Relaxed structures: Sr2OCl2

In Sr2OCl2, every Cl atom was replaced by F, Br or I. Each began in the structure of Sr2OCl2, and the atoms and the lattice relaxed within its symmetry.

Sr2OCl2 (Cmmm), unstable to distortion according to a learned potential, relaxed in PBE (CP2K):
{"group": "Cmmm", "cell": {"a": 5.109, "b": 13.892, "c": 3.503}, "sites": [["Cl", "4i", 0, 0.1737, 0], ["O", "2b", 0, 0.5, 0], ["Sr", "4j", 0, 0.3791, 0.5]]}

Sr2OF2 (Cmmm), unstable to distortion according to a learned potential, relaxed in PBEsol (VASP):
{"group": "Cmmm", "cell": {"a": 3.866, "b": 13.532, "c": 3.202}, "sites": [["F", "4i", 0, 0.1799, 0], ["O", "2b", 0, 0.5, 0], ["Sr", "4j", 0, 0.3731, 0.5]]}

Sr2OF2 (Cmmm), unstable to distortion according to a learned potential, relaxed in PBE (CP2K):
{"group": "Cmmm", "cell": {"a": 3.905, "b": 14.024, "c": 3.264}, "sites": [["F", "4i", 0, 0.1768, 0], ["O", "2b", 0, 0.5, 0], ["Sr", "4j", 0, 0.3765, 0.5]]}

Sr2OBr2 (Cmmm), unstable to distortion according to a learned potential, relaxed in PBEsol (VASP):
{"group": "Cmmm", "cell": {"a": 5.415, "b": 13.543, "c": 3.529}, "sites": [["Br", "4i", 0, 0.1686, 0], ["O", "2b", 0, 0.5, 0], ["Sr", "4j", 0, 0.3783, 0.5]]}

Sr2OBr2 (Cmmm), unstable to distortion according to a learned potential, relaxed in PBE (CP2K):
{"group": "Cmmm", "cell": {"a": 5.602, "b": 13.71, "c": 3.593}, "sites": [["Br", "4i", 0, 0.1692, 0], ["O", "2b", 0, 0.5, 0], ["Sr", "4j", 0, 0.3785, 0.5]]}

Sr2OI2 (Cmmm), unstable to distortion according to a learned potential, relaxed in PBEsol (VASP):
{"group": "Cmmm", "cell": {"a": 5.98, "b": 13.548, "c": 3.68}, "sites": [["I", "4i", 0, 0.1601, 0], ["O", "2b", 0, 0.5, 0], ["Sr", "4j", 0, 0.3799, 0.5]]}

Sr2OI2 (Cmmm), unstable to distortion according to a learned potential, relaxed in PBE (CP2K):
{"group": "Cmmm", "cell": {"a": 6.192, "b": 13.782, "c": 3.742}, "sites": [["I", "4i", 0, 0.1619, 0], ["O", "2b", 0, 0.5, 0], ["Sr", "4j", 0, 0.3803, 0.5]]}

Sr2OBr2 (Cmmm), held on the lattice of Sr2OCl2, relaxed in r2SCAN (VASP):
{"group": "Cmmm", "cell": {"a": 5.064, "b": 13.68, "c": 3.473}, "sites": [["Br", "4i", 0, 0.1656, 0], ["O", "2b", 0, 0.5, 0], ["Sr", "4j", 0, 0.38, 0.5]]}

Sr2OBr2 (Cmmm), held on the lattice of Sr2OCl2, relaxed in PBEsol (VASP):
{"group": "Cmmm", "cell": {"a": 4.997, "b": 13.584, "c": 3.439}, "sites": [["Br", "4i", 0, 0.1665, 0], ["O", "2b", 0, 0.5, 0], ["Sr", "4j", 0, 0.3797, 0.5]]}

Sr2OBr2 (Cmmm), held on the lattice of Sr2OCl2, relaxed in PBE (CP2K):
{"group": "Cmmm", "cell": {"a": 5.109, "b": 13.891, "c": 3.503}, "sites": [["Br", "4i", 0, 0.1669, 0], ["O", "2b", 0, 0.5, 0], ["Sr", "4j", 0, 0.3812, 0.5]]}
